Relaxed point defects in Bi2Mo3O12 (P21/c)

Each is one defect in a periodic cell, named by the atoms that it adds and removes. Nearby atoms may have rearranged, and its site needn't be the most stable one. Unless it was free, the lattice is the bulk crystal's, which may come from another functional.

One interstitial F atom (Bi16FMo24O96, charge +1), loosely relaxed in r2SCAN:
137
Lattice="4.9315 0 -10.8857 7.7091 -11.4632 -0.0321 -7.7091 -11.4632 0.0321" pbc="T T T"
O 2.568 -17.933 -10.615
O 2.535 -6.433 -10.644
O 1.706 -14.844 -10.177
O 10.509 -9.175 -10.157
Bi 3.865 -15.688 -10.096
O 9.379 -14.84 -10.124
O -2.041 -12.066 -10.058
O 5.653 -12.004 -10.063
O 2.822 -9.124 -10.132
O 5.524 -8.993 -10.097
Bi 3.862 -4.28 -10.077
Mo 4.194 -21.664 -10.029
O 5.518 -20.55 -10.03
Mo 4.224 -10.136 -10.022
O 2.155 -11.822 -9.878
O 9.818 -11.848 -9.901
Mo -0.004 -15.499 -9.811
Mo 7.684 -15.503 -9.722
O 5.33 -6.287 -9.485
O 5.941 -3.501 -9.375
O 5.922 -14.961 -9.299
O 5.369 -17.878 -9.174
O 3.61 -13.891 -8.722
O 0.214 -13.642 -8.658
Mo 1.961 -12.995 -8.676
Mo 9.669 -13.021 -8.692
O 3.622 -2.431 -8.728
O 0.331 -16.685 -8.605
O 7.9 -13.638 -8.608
O 8.047 -16.684 -8.526
Bi 1.863 -18.618 -8.402
O -3.451 -10.945 -8.276
O 4.272 -10.827 -8.3
Bi 1.679 -7.245 -8.252
O 3.148 -16.616 -8.175
Bi -1.985 -13.046 -8.103
Bi 5.706 -12.988 -8.109
O 3.254 -5.189 -8.063
Mo 5.426 -7.11 -7.911
O -0.586 -10.936 -7.841
O 6.956 -8.087 -7.802
O 3.783 -19.644 -7.725
Mo 5.443 -18.763 -7.677
O 7.032 -10.987 -7.657
O -0.478 -7.897 -7.658
O 3.913 -8.091 -7.61
F 9.182 -9.271 -7.293
O 2.101 -12.123 -7.155
O 9.826 -12.141 -7.176
O 1.506 -9.23 -7.077
O 5.448 -5.947 -6.675
Mo -0.256 -9.78 -6.63
O 5.168 -17.618 -6.456
Mo 7.296 -9.741 -6.501
Bi 3.645 -21.608 -6.379
O 1.972 -17.766 -6.386
Mo 3.129 -15.967 -6.404
O 1.863 -14.8 -6.396
Mo 3.329 -4.398 -6.382
Bi 3.51 -10.08 -6.316
O -2.02 -9.171 -6.256
O 1.729 -6.309 -6.286
O 1.958 -3.337 -6.32
O 4.68 -3.305 -6.274
O 4.544 -15.012 -6.141
O 5.714 -9.472 -5.761
O 4.804 -12.269 -5.741
O -2.849 -12.08 -5.701
O 0.185 -19.266 -5.427
O 0.103 -10.793 -5.228
O 8.122 -10.568 -5.182
O 6.921 -13.884 -4.703
O -0.76 -13.784 -4.726
O 3.029 -8.212 -4.683
O 0.296 -8.132 -4.715
O 3.323 -5.194 -4.729
Mo 1.71 -18.332 -4.553
O 2.93 -16.65 -4.59
Bi 1.407 -12.907 -4.55
Mo 1.692 -7.106 -4.629
Bi 1.39 -1.524 -4.589
O 2.853 -19.578 -4.537
O -0.145 -16.775 -4.527
O -0.412 -5.444 -4.44
Mo -2.476 -13.168 -4.323
Mo 5.194 -13.245 -4.314
O 0.09 -19.322 -3.98
O -4.245 -13.717 -3.884
O 3.436 -13.762 -3.841
O 2.883 -10.84 -3.817
O -4.754 -10.795 -3.691
Mo -0.495 -15.651 -3.287
O -2.266 -15.05 -3.294
Mo -0.526 -4.246 -3.255
O 1.17 -3.4 -3.349
O 5.422 -15.098 -3.203
O 1.122 -14.734 -3.197
O -2.128 -12.051 -3.083
O 5.558 -12.058 -3.139
O 1.792 -6.318 -2.962
Bi 6.988 -9.979 -2.834
Bi -0.739 -9.937 -2.811
O 1.812 -17.754 -2.745
Bi 3.252 -4.25 -2.744
Bi 3.19 -15.701 -2.6
O 0.723 -12.046 -2.619
O 0.763 -0.643 -2.616
O -3.091 -6.307 -2.374
O 4.67 -6.318 -2.404
Mo 3.008 -9.958 -2.291
O 4.762 -9.326 -2.325
O 1.366 -9.064 -2.268
O -2.916 -9.329 -2.214
O 1.35 -20.624 -2.087
Mo -4.676 -9.99 -2.147
O -0.452 -16.533 -1.792
O -0.352 -5.092 -1.72
O -0.951 -7.975 -1.621
O -0.969 -19.527 -1.545
Mo -2.72 -7.458 -1.161
Mo 4.99 -7.488 -1.2
O 2.821 -11.119 -1.074
O -4.826 -11.213 -0.984
Bi 1.118 -7.176 -0.954
Bi 1.145 -18.724 -0.872
Mo 0.766 -12.749 -0.894
O 7.02 -10.955 -0.861
O -0.541 -2.454 -0.886
Mo 0.801 -1.355 -0.906
O -5.533 -13.871 -0.765
O -0.571 -13.859 -0.837
O 2.144 -13.786 -0.763
O -0.642 -10.893 -0.847
O 3.278 -8.119 -0.819
O -4.433 -8.126 -0.746
O 2.448 -5.058 -0.36
O 2.393 -16.499 -0.251

One interstitial F atom (Bi16FMo24O96, charge +3), loosely relaxed in r2SCAN:
137
Lattice="4.9315 0 -10.8857 7.7091 -11.4632 -0.0321 -7.7091 -11.4632 0.0321" pbc="T T T"
O 3.065 -20.289 -10.567
O 2.913 -6.399 -10.535
F 2.444 -17.732 -10.424
O 2.907 -9.112 -10.171
Mo 4.302 -21.515 -10.13
O 5.733 -20.561 -10.108
O 9.361 -14.756 -10.119
O 5.625 -12.051 -10.091
O -1.938 -11.985 -10.071
O 5.601 -9.058 -10.089
O 1.649 -14.798 -10.022
Mo 4.279 -10.16 -10.027
Bi 3.827 -4.141 -9.982
Bi 3.812 -15.64 -9.926
O 9.651 -11.647 -9.884
O 2.005 -11.763 -9.799
Mo 7.678 -15.426 -9.662
Mo -0.054 -15.47 -9.623
O 5.911 -14.919 -9.251
O 5.439 -17.915 -9.21
O 5.9 -3.432 -9.24
O 5.407 -6.401 -9.104
O 3.591 -2.229 -8.786
O 3.598 -13.794 -8.685
Mo 9.615 -12.873 -8.725
O 7.878 -13.574 -8.606
Mo 1.909 -12.947 -8.608
O 4.149 -22.227 -8.471
O 8.056 -16.56 -8.453
O 0.163 -13.602 -8.502
O 0.298 -16.602 -8.385
O 4.26 -10.874 -8.313
Bi 1.709 -7.256 -8.216
Bi 1.645 -18.616 -8.121
Bi -2.016 -12.926 -8.08
Bi 5.67 -12.936 -8.086
O 3.176 -16.563 -7.982
O 3.194 -5.019 -8.032
O -0.653 -10.868 -7.787
O 7.083 -10.839 -7.811
O 3.795 -19.565 -7.7
O 3.801 -8.136 -7.652
Mo 5.455 -18.707 -7.621
O -0.458 -7.81 -7.597
Mo 5.423 -7.226 -7.571
O 7.227 -7.811 -7.54
O 9.775 -12.072 -7.161
O 2.074 -12.102 -7.068
O 1.487 -9.213 -7.066
O 9.183 -9.187 -7.032
Mo -0.287 -9.705 -6.584
Mo 7.414 -9.689 -6.598
O 5.204 -17.491 -6.466
Bi 3.542 -21.44 -6.377
Bi 3.522 -10.026 -6.363
O 5.117 -6.029 -6.399
O 1.905 -6.323 -6.259
Mo 3.223 -4.439 -6.283
O 1.841 -17.748 -6.155
Mo 3.252 -15.91 -6.243
O 1.898 -14.822 -6.19
O 5.696 -9.072 -6.2
O -2.023 -9.032 -6.249
O 1.866 -3.338 -6.236
O 4.6 -14.828 -6.108
O 4.569 -3.356 -6.119
O 4.8 -12.168 -5.722
O -2.858 -12.146 -5.704
O 7.71 -10.762 -5.156
O 0.014 -10.708 -5.164
O 6.803 -13.837 -4.686
O 0.374 -8.015 -4.722
Bi 1.339 -1.55 -4.717
O 3.186 -19.689 -4.551
O 0.474 -19.545 -4.639
O -0.896 -13.883 -4.578
Bi 1.328 -12.997 -4.613
Mo 1.877 -18.551 -4.452
O 3.226 -16.674 -4.524
O 3.07 -8.241 -4.518
Mo 1.799 -7.059 -4.529
O 3.114 -5.18 -4.54
Mo -2.6 -13.151 -4.28
Mo 5.136 -13.162 -4.315
O -0.563 -5.365 -4.331
O -0.749 -16.935 -4.232
O 2.796 -10.963 -3.953
O -4.863 -10.905 -3.978
O -4.365 -13.681 -3.845
O 3.38 -13.711 -3.834
O 1.032 -14.919 -3.313
O 1.045 -3.316 -3.284
Mo -0.694 -15.615 -3.196
O -2.424 -14.964 -3.061
O -2.263 -11.962 -3.076
O 5.525 -11.91 -3.144
Mo -0.613 -4.19 -3.134
O 5.373 -14.973 -3.033
Bi 7.129 -10.254 -3.01
Bi -0.854 -9.975 -2.79
O 1.718 -6.367 -2.801
O 1.79 -17.831 -2.748
O 8.395 -12.031 -2.714
Bi 3.172 -15.652 -2.589
O 0.651 -12.107 -2.638
Bi 3.086 -4.145 -2.605
O -1.236 -19.138 -2.451
Mo -4.721 -10.147 -2.388
Mo 2.846 -10.131 -2.401
O 1.496 -20.59 -2.167
O 1.366 -9.124 -2.21
O -3.123 -9.295 -2.149
O 4.436 -9.189 -2.141
O -3.192 -6.304 -2.083
O 4.361 -6.284 -2.087
O -0.638 -16.492 -1.578
O -0.982 -8.022 -1.613
O -0.373 -5.065 -1.606
O -0.853 -18.418 -1.44
O -4.895 -11.349 -1.186
O 2.72 -11.278 -1.156
Mo 4.721 -7.578 -1.048
O -0.602 -13.933 -0.878
Mo 0.729 -12.801 -0.919
O -0.677 -10.935 -0.852
O 7.057 -10.934 -0.876
Mo -2.642 -7.434 -0.921
Mo 0.853 -1.286 -0.898
O -5.543 -13.872 -0.762
O 2.092 -13.871 -0.817
Bi 0.941 -7.049 -0.831
O -0.514 -2.339 -0.836
Bi 1.53 -18.618 -0.566
O 2.413 -16.524 -0.179
O 3.208 -7.815 -0.244
O 2.334 -5.037 -0.153
O -4.242 -7.923 -0.086

One interstitial F atom (Bi16FMo24O96, atomic moments summing to 0.9 μB), loosely relaxed in r2SCAN:
137
Lattice="4.9315 0 -10.8857 7.7091 -11.4632 -0.0321 -7.7091 -11.4632 0.0321" pbc="T T T"
O 2.544 -17.859 -10.638
O 2.673 -6.332 -10.638
O -1.015 -11.59 -10.539
O 10.39 -9.068 -10.205
O 1.713 -14.845 -10.075
O 9.41 -14.764 -10.103
O 5.632 -12 -10.076
O 2.828 -9.082 -10.109
O 5.544 -9.047 -10.088
Bi 3.858 -4.149 -10.116
Mo 4.044 -21.6 -10.015
O 5.404 -20.519 -10.001
Bi 3.868 -15.741 -9.957
Mo 4.198 -10.138 -10.029
O -2.224 -12.092 -9.897
O 2.116 -11.804 -9.866
O 9.8 -11.762 -9.875
Mo 0.012 -15.521 -9.691
Mo 7.694 -15.457 -9.695
O 5.934 -14.923 -9.257
O 5.947 -3.509 -9.298
O 5.343 -17.822 -9.176
O 5.39 -6.431 -9.17
O 3.621 -13.848 -8.692
Mo 1.949 -12.988 -8.668
Mo 9.666 -12.962 -8.682
O 3.641 -2.341 -8.711
O 0.193 -13.64 -8.608
O 7.908 -13.574 -8.61
O 8.062 -16.608 -8.485
O 0.346 -16.643 -8.444
O 4.113 -22.328 -8.318
O 4.235 -10.857 -8.31
Bi 1.711 -7.267 -8.279
Bi 1.718 -18.717 -8.21
Bi 5.684 -12.935 -8.099
O 3.219 -5.105 -8.075
O 3.152 -16.584 -8.027
Bi -1.981 -13.169 -7.898
O 7.08 -10.893 -7.856
O -0.673 -10.953 -7.783
O 3.8 -19.592 -7.679
Mo 5.452 -18.719 -7.672
O -0.488 -7.884 -7.716
O 3.783 -8.113 -7.637
O 7.234 -7.85 -7.648
Mo 5.457 -7.248 -7.636
O 2.06 -12.135 -7.142
O 9.79 -12.116 -7.139
O 1.483 -9.226 -7.108
O 9.184 -9.219 -7.046
Mo -0.286 -9.756 -6.626
Mo 7.411 -9.743 -6.628
O 5.241 -6.039 -6.456
Bi 3.547 -21.502 -6.4
O 5.252 -17.57 -6.443
Bi 3.542 -9.987 -6.355
Mo 3.272 -4.434 -6.384
Mo 3.148 -15.938 -6.274
O 1.84 -14.8 -6.258
O 5.681 -9.089 -6.27
O 1.807 -6.305 -6.311
O 4.664 -3.366 -6.281
O 1.937 -3.318 -6.343
O 1.913 -17.85 -6.233
O -1.981 -9.092 -6.22
O 4.537 -14.921 -6.108
O -2.885 -12.154 -5.729
O 4.831 -12.186 -5.714
O 7.713 -10.76 -5.223
O 0.105 -10.737 -5.198
O 6.882 -13.871 -4.69
O -0.787 -13.785 -4.748
O 0.374 -8.059 -4.704
O 3.186 -5.179 -4.671
Bi 1.378 -1.535 -4.653
O 0.208 -19.497 -4.632
Bi 1.388 -12.895 -4.568
O 3.091 -8.164 -4.626
Mo 1.771 -7.04 -4.596
O -0.15 -16.864 -4.452
O 3.021 -16.63 -4.523
Mo 1.548 -18.425 -4.449
O -0.486 -5.412 -4.398
Mo -2.504 -13.169 -4.317
Mo 5.189 -13.182 -4.294
O 2.825 -19.687 -4.185
O -4.942 -10.891 -4.114
O -4.275 -13.726 -3.872
O 3.422 -13.693 -3.82
O 2.882 -10.789 -3.762
O 1.139 -3.397 -3.352
Mo -0.514 -15.657 -3.268
O -2.284 -15.054 -3.295
O 1.088 -14.721 -3.214
Mo -0.557 -4.211 -3.217
O 5.4 -15.014 -3.125
O -2.154 -12.004 -3.12
O 5.573 -12.008 -3.107
O 1.773 -6.32 -2.886
Bi -0.68 -9.914 -2.825
Bi 6.977 -9.943 -2.789
Mo -4.639 -9.735 -2.812
O 1.696 -17.768 -2.704
Bi 3.216 -4.222 -2.698
Bi 3.205 -15.647 -2.592
O 0.707 -12.026 -2.606
O 0.775 -0.653 -2.625
O -2.958 -9.148 -2.544
O 4.664 -6.293 -2.411
O 4.794 -9.307 -2.302
O -3.09 -6.202 -2.332
Mo 3.033 -9.927 -2.242
O 1.352 -9.062 -2.201
O 1.384 -20.636 -2.11
O -0.477 -16.465 -1.75
O -0.375 -5.053 -1.681
O -0.94 -19.45 -1.563
O -0.957 -7.999 -1.582
F -4.487 -11.092 -1.49
Mo 4.999 -7.433 -1.177
Mo -2.691 -7.354 -1.121
O 2.87 -11.105 -1.041
Mo 0.934 -1.329 -0.955
O -5.467 -13.929 -0.905
Mo 0.731 -12.76 -0.893
Bi 1.115 -7.202 -0.899
Bi 1.194 -18.819 -0.805
O -0.599 -13.861 -0.829
O 2.121 -13.786 -0.762
O -0.717 -10.889 -0.846
O 6.978 -10.918 -0.825
O 3.267 -8.089 -0.845
O -0.469 -2.414 -0.789
O -4.314 -7.995 -0.611
O 2.43 -16.475 -0.201
O 2.457 -5.088 -0.228

One interstitial F atom (Bi16FMo24O96, charge +2, atomic moments summing to 0.9 μB), loosely relaxed in r2SCAN:
137
Lattice="4.9315 0 -10.8857 7.7091 -11.4632 -0.0321 -7.7091 -11.4632 0.0321" pbc="T T T"
O 2.541 -17.944 -10.601
O 2.525 -6.439 -10.64
O 1.697 -14.835 -10.185
O 5.524 -20.562 -10.083
Bi 3.855 -15.665 -10.127
O 9.377 -14.849 -10.133
O -2.057 -12.071 -10.056
O 5.661 -12.021 -10.073
O 10.513 -9.178 -10.14
O 2.809 -9.121 -10.136
O 5.514 -8.991 -10.078
Bi 3.858 -4.283 -10.073
Mo 4.19 -21.672 -10.022
Mo 4.209 -10.132 -10.026
O 2.122 -11.818 -9.891
O 9.818 -11.845 -9.893
Mo -0.007 -15.502 -9.811
Mo 7.688 -15.515 -9.711
O 5.341 -6.293 -9.465
O 5.94 -3.509 -9.371
O 5.913 -14.972 -9.314
O 5.381 -17.914 -9.184
O 3.6 -13.889 -8.742
O 0.207 -13.646 -8.651
Mo 1.947 -12.99 -8.688
Mo 9.663 -13.023 -8.69
O 3.614 -2.433 -8.728
O 0.347 -16.682 -8.599
O 7.897 -13.65 -8.611
O 0.338 -5.221 -8.474
Bi 1.884 -18.575 -8.394
O -3.444 -10.927 -8.27
O 4.251 -10.844 -8.316
Bi 1.682 -7.247 -8.253
O 3.178 -16.598 -8.171
Bi -1.988 -13.06 -8.102
Bi 5.692 -13.024 -8.121
O 3.25 -5.186 -8.06
Mo 5.434 -7.135 -7.909
O -0.6 -10.932 -7.831
O 6.993 -8.088 -7.776
O 3.785 -19.63 -7.701
Mo 5.448 -18.757 -7.661
O 7.027 -11.032 -7.743
O 3.908 -8.101 -7.626
O -0.478 -7.897 -7.645
O 2.094 -12.122 -7.163
O 9.824 -12.141 -7.174
F 9.168 -9.23 -7.211
O 1.502 -9.236 -7.088
O 5.451 -5.981 -6.665
Mo -0.256 -9.777 -6.625
Mo 7.28 -9.805 -6.581
O 5.171 -17.582 -6.466
Bi 3.661 -21.615 -6.361
Mo 3.193 -15.93 -6.416
O 1.915 -14.784 -6.391
Mo 3.315 -4.404 -6.379
O 1.988 -17.697 -6.345
Bi 3.496 -10.088 -6.336
O 1.74 -6.309 -6.289
O 1.948 -3.336 -6.309
O 4.674 -3.319 -6.276
O -2.019 -9.16 -6.241
O 4.6 -14.962 -6.145
O 5.711 -9.481 -5.842
O 4.817 -12.257 -5.744
O -2.844 -12.085 -5.707
O 0.228 -19.32 -5.311
O 0.107 -10.794 -5.224
O 8.074 -10.62 -5.235
O 6.933 -13.876 -4.709
O -0.749 -13.803 -4.736
O 3.038 -8.212 -4.685
O 0.309 -8.131 -4.721
O 3.316 -5.203 -4.724
O 3.022 -16.595 -4.565
Bi 1.401 -12.883 -4.556
Mo 1.704 -7.104 -4.629
Bi 1.394 -1.534 -4.596
O 2.809 -19.518 -4.469
Mo 1.79 -18.169 -4.503
O -0.084 -16.846 -4.521
O -0.408 -5.438 -4.433
Mo -2.472 -13.183 -4.333
Mo 5.207 -13.24 -4.329
O 0.054 -19.322 -3.987
O -4.229 -13.732 -3.885
O 3.447 -13.74 -3.842
O 2.87 -10.836 -3.811
O -4.763 -10.781 -3.719
Mo -0.477 -15.66 -3.311
O -2.245 -15.083 -3.324
O 1.177 -3.403 -3.336
O 5.435 -15.078 -3.194
O 1.128 -14.741 -3.218
Mo -0.517 -4.247 -3.243
O -2.124 -12.069 -3.092
O 5.567 -12.052 -3.14
O 1.799 -6.322 -2.953
Bi 6.924 -10.076 -2.804
Bi -0.752 -9.941 -2.811
O 1.839 -17.654 -2.725
Bi 3.255 -4.268 -2.74
O 8.451 -12.108 -2.647
O 0.708 -12.047 -2.622
Bi 3.228 -15.613 -2.541
O -3.099 -6.29 -2.36
O 4.68 -6.328 -2.404
Mo 2.99 -9.963 -2.28
O 4.761 -9.35 -2.314
O 1.347 -9.074 -2.26
O 1.323 -20.576 -2.168
Mo -4.701 -9.965 -2.177
O -2.935 -9.324 -2.223
O -0.453 -16.51 -1.807
O -0.352 -5.104 -1.713
O -0.966 -7.972 -1.625
O -0.98 -19.538 -1.543
Mo -2.729 -7.455 -1.162
Mo 4.985 -7.5 -1.197
O 2.803 -11.135 -1.074
O -4.884 -11.175 -1.005
Bi 1.108 -7.181 -0.959
Mo 0.767 -12.754 -0.899
O 6.98 -10.99 -0.851
O -0.535 -2.471 -0.883
Mo 0.8 -1.364 -0.903
Bi 1.14 -18.753 -0.825
O -5.528 -13.867 -0.756
O -0.576 -13.859 -0.836
O 2.143 -13.805 -0.798
O -0.651 -10.892 -0.845
O -4.459 -8.129 -0.76
O 3.27 -8.138 -0.84
O 2.445 -5.062 -0.356
O 2.4 -16.518 -0.234

One interstitial Al atom (AlBi16Mo24O96, charge +3), loosely relaxed in r2SCAN:
137
Lattice="4.9315 0 -10.8857 7.7091 -11.4632 -0.0321 -7.7091 -11.4632 0.0321" pbc="T T T"
O 2.499 -6.399 -10.707
O 2.579 -17.865 -10.598
O 10.513 -9.148 -10.171
Bi 3.769 -15.774 -10.059
O 1.648 -14.8 -10.126
O 9.19 -14.768 -10.143
O -2.076 -11.947 -10.053
O 3.059 -9.025 -10.079
Bi 3.715 -4.102 -10.067
Mo 4.252 -21.563 -10.011
O 5.567 -20.432 -10.016
O 5.917 -12.157 -9.984
Mo 4.201 -10.279 -9.955
O 5.857 -9.518 -9.99
O 2.274 -11.696 -9.924
Al 7.214 -10.873 -9.836
Mo 7.61 -15.6 -9.715
Mo -0.114 -15.421 -9.747
O 8.855 -11.734 -9.62
O 5.884 -14.987 -9.277
O 5.811 -3.451 -9.327
O 5.361 -17.83 -9.2
O 5.331 -6.545 -9.225
O 3.421 -2.175 -8.858
O 3.565 -13.881 -8.761
O 0.105 -13.504 -8.789
Mo 1.903 -12.966 -8.816
O 0.261 -16.553 -8.522
Mo 9.412 -12.991 -8.497
O 0.331 -5.282 -8.485
O 4.138 -22.34 -8.337
Bi 1.742 -18.623 -8.25
O 4.23 -10.948 -8.257
O 7.888 -13.878 -8.165
Bi 1.715 -7.267 -8.242
O 3.119 -16.618 -8.061
Bi -2.089 -12.922 -8.095
O 3.19 -5.024 -8.097
O 7.156 -10.66 -8.042
Bi 5.51 -13.245 -7.886
O 3.821 -19.564 -7.662
Mo 5.487 -18.687 -7.681
O -0.661 -10.909 -7.745
O -0.452 -7.863 -7.663
O 3.821 -8.164 -7.596
O 7.267 -7.764 -7.631
Mo 5.47 -7.239 -7.635
O 2.001 -12.23 -7.257
O 9.714 -12.107 -7.047
O 1.512 -9.247 -7.048
O 9.228 -9.16 -7.039
Mo -0.265 -9.731 -6.565
Mo 7.487 -9.646 -6.604
O 5.261 -17.497 -6.494
O 5.196 -5.978 -6.526
O 4.643 -14.847 -6.366
Mo 3.304 -4.399 -6.356
Bi 3.63 -21.39 -6.306
Mo 3.244 -15.921 -6.334
Bi 3.581 -9.934 -6.287
O 1.87 -6.295 -6.301
O 1.971 -3.291 -6.263
O 4.655 -3.308 -6.272
O 1.788 -17.734 -6.248
O 1.918 -14.815 -6.228
O -1.979 -9.042 -6.19
O 5.744 -9.048 -6.245
O -2.809 -12.113 -5.687
O 4.859 -12.187 -5.62
O 7.71 -10.816 -5.341
O 0.074 -10.715 -5.139
O 0.325 -19.648 -4.764
O -0.76 -13.858 -4.723
O 0.393 -8.01 -4.732
O 3.053 -19.621 -4.63
Mo 1.685 -18.556 -4.59
O 3.278 -16.628 -4.644
O 6.911 -13.825 -4.595
Bi 1.365 -13.031 -4.62
O 3.102 -8.19 -4.617
Mo 1.799 -7.027 -4.594
O 3.222 -5.157 -4.642
O -0.36 -16.966 -4.481
Bi 1.392 -1.499 -4.538
O -0.412 -5.353 -4.385
Mo -2.471 -13.173 -4.316
Mo 5.215 -13.155 -4.181
O -4.232 -13.684 -3.844
O 3.442 -13.737 -3.824
O -4.821 -10.786 -3.738
O 2.904 -10.858 -3.556
O 1.143 -14.87 -3.364
Mo -0.532 -15.737 -3.323
O -2.277 -15.073 -3.276
O 1.161 -3.344 -3.265
Mo -0.521 -4.189 -3.178
O 5.425 -15.019 -3.094
O -2.084 -12.041 -3.083
O 5.537 -11.979 -2.984
O 1.737 -17.825 -2.911
O 1.801 -6.282 -2.881
Bi -0.778 -9.992 -2.765
Bi 6.965 -9.916 -2.82
Bi 3.223 -15.683 -2.661
Bi 3.262 -4.192 -2.688
O 0.73 -12.156 -2.595
O 8.424 -12.024 -2.639
O -3.062 -6.29 -2.452
O 4.621 -6.272 -2.362
O 4.71 -9.266 -2.266
O 1.398 -8.971 -2.279
O 1.333 -20.542 -2.212
Mo -4.699 -9.947 -2.207
Mo 2.974 -9.864 -2.168
O -2.908 -9.358 -2.249
O -0.414 -16.524 -1.768
O -0.989 -19.457 -1.585
O -0.949 -7.988 -1.612
O -0.336 -5.07 -1.647
Mo -2.719 -7.422 -1.222
Mo 4.971 -7.422 -1.15
O -4.891 -11.133 -1.014
Bi 1.124 -18.686 -0.898
O 2.121 -13.896 -0.886
Mo 0.744 -12.856 -0.915
O 7.012 -10.862 -0.857
Bi 1.072 -7.033 -0.946
O -0.596 -2.359 -0.867
Mo 0.756 -1.265 -0.896
O -0.613 -13.905 -0.792
O -0.624 -11.024 -0.768
O -4.432 -8.114 -0.832
O -5.595 -13.793 -0.729
O 2.647 -10.901 -0.741
O 3.262 -8.037 -0.711
O 2.342 -5.013 -0.28
O 2.361 -16.599 -0.24

One interstitial Al atom (AlBi16Mo24O96, charge +1, atomic moments summing to 1.8 μB), loosely relaxed in r2SCAN:
137
Lattice="4.9315 0 -10.8857 7.7091 -11.4632 -0.0321 -7.7091 -11.4632 0.0321" pbc="T T T"
O 2.511 -6.418 -10.612
O 2.691 -17.981 -10.477
Al 8.714 -10.184 -10.307
O 10.382 -9.455 -10.262
O 2.738 -9.105 -10.174
O 9.331 -14.874 -10.101
O 1.653 -14.745 -10.117
O 5.451 -9.007 -10.06
Mo 4.454 -21.706 -9.972
Bi 3.8 -15.707 -10.031
O 5.669 -12.062 -10.048
O -2.185 -11.976 -9.993
Mo 4.12 -10.141 -10.047
Bi 3.859 -4.305 -10.015
O 5.552 -20.402 -9.898
O 9.535 -11.841 -9.882
O 2.069 -11.749 -9.9
Mo 7.641 -15.52 -9.719
Mo -0.082 -15.39 -9.748
O 5.224 -6.366 -9.394
O 5.859 -14.95 -9.277
O 5.863 -3.447 -9.286
O 5.339 -17.781 -9.187
O 7.68 -10.307 -8.802
O 3.573 -13.823 -8.739
Mo 1.886 -12.934 -8.704
O 3.55 -2.376 -8.731
O 0.128 -13.526 -8.634
Mo 9.579 -13.067 -8.642
O 7.982 -16.665 -8.494
O 0.328 -16.525 -8.52
O 7.871 -13.734 -8.471
O 4.192 -10.883 -8.367
Bi 1.74 -18.466 -8.208
O -3.523 -10.921 -8.155
Bi 1.67 -7.239 -8.225
Bi 5.558 -13.099 -8.055
O 3.15 -16.546 -8.039
Bi -2.109 -12.94 -7.989
O 3.148 -5.122 -8.044
O 7.248 -7.659 -7.928
O -0.688 -10.874 -7.76
Mo 5.437 -7.224 -7.844
O 3.813 -19.575 -7.65
Mo 5.445 -18.671 -7.686
O 3.752 -8.073 -7.699
O -0.517 -7.861 -7.627
O 9.734 -12.193 -7.168
O 2.057 -12.103 -7.168
Mo 7.52 -9.674 -7.136
O 1.474 -9.223 -7.028
O 1.466 -20.455 -6.872
O 5.778 -9.092 -6.73
O 5.278 -6.047 -6.636
O 5.213 -17.505 -6.47
Mo -0.29 -9.745 -6.533
Bi 3.551 -9.962 -6.398
Bi 3.637 -21.405 -6.294
Mo 3.277 -15.854 -6.293
O 4.679 -14.809 -6.313
Mo 3.29 -4.461 -6.318
O 4.639 -3.384 -6.262
O 1.763 -17.635 -6.203
O 1.962 -14.737 -6.239
O 1.75 -6.295 -6.248
O 1.932 -3.367 -6.206
O -1.999 -9.092 -6.1
O 7.54 -11.003 -6.042
O 4.874 -12.18 -5.694
O -2.853 -12.149 -5.577
O 0.054 -10.803 -5.165
O 6.926 -13.862 -4.655
O 3.079 -8.202 -4.666
O 0.332 -8.139 -4.691
O 3.042 -19.559 -4.573
O 3.266 -16.569 -4.594
Bi 1.44 -12.899 -4.558
Mo 1.732 -7.111 -4.586
O 3.316 -5.247 -4.634
Bi 1.406 -1.617 -4.597
O 0.314 -19.457 -4.545
Mo 1.709 -18.456 -4.526
O -0.797 -13.805 -4.524
O -0.363 -16.773 -4.354
Mo 5.234 -13.172 -4.284
O -0.519 -5.428 -4.337
Mo -2.496 -13.156 -4.166
O 2.865 -10.923 -4.112
O 3.469 -13.738 -3.866
O -4.264 -13.752 -3.787
O -4.843 -10.731 -3.681
O 1.16 -3.431 -3.304
O 1.163 -14.757 -3.188
Mo -0.509 -15.621 -3.126
O -2.288 -15.055 -3.058
O 5.442 -15.012 -3.083
O 5.538 -11.998 -3.071
Mo -0.548 -4.245 -3.141
O -2.162 -11.987 -2.959
O 1.722 -6.339 -2.919
O 1.793 -17.709 -2.819
Bi -0.781 -9.893 -2.779
Bi 6.873 -9.878 -2.796
O 8.453 -12.152 -2.713
Bi 3.215 -4.302 -2.663
Bi 3.23 -15.645 -2.61
O 1.06 -11.905 -2.506
Mo 2.914 -10.218 -2.455
O 4.569 -9.355 -2.289
O -3.051 -6.277 -2.344
O 1.292 -20.475 -2.201
Mo -4.756 -9.88 -2.167
O -2.945 -9.291 -2.176
O 1.416 -9.094 -2.234
O 4.281 -6.544 -2.027
O -0.395 -16.553 -1.623
O -0.927 -7.965 -1.559
O -0.352 -5.105 -1.612
O -1.069 -19.534 -1.516
Mo -2.749 -7.437 -1.13
O -0.473 -13.846 -0.977
O -5.013 -11.065 -0.976
O 7.16 -10.907 -0.954
Bi 1.068 -18.579 -0.911
Mo 4.921 -7.65 -0.885
Bi 1.104 -7.268 -0.88
O -0.584 -2.404 -0.896
Mo 0.714 -1.263 -0.947
Mo 0.876 -12.766 -0.845
O 2.947 -11.005 -0.793
O -0.676 -10.908 -0.839
O -4.494 -8.037 -0.783
O 2.234 -13.838 -0.669
O -5.607 -13.741 -0.635
O 2.372 -4.985 -0.267
O 2.345 -16.551 -0.226
O 3.366 -8.38 -0.079
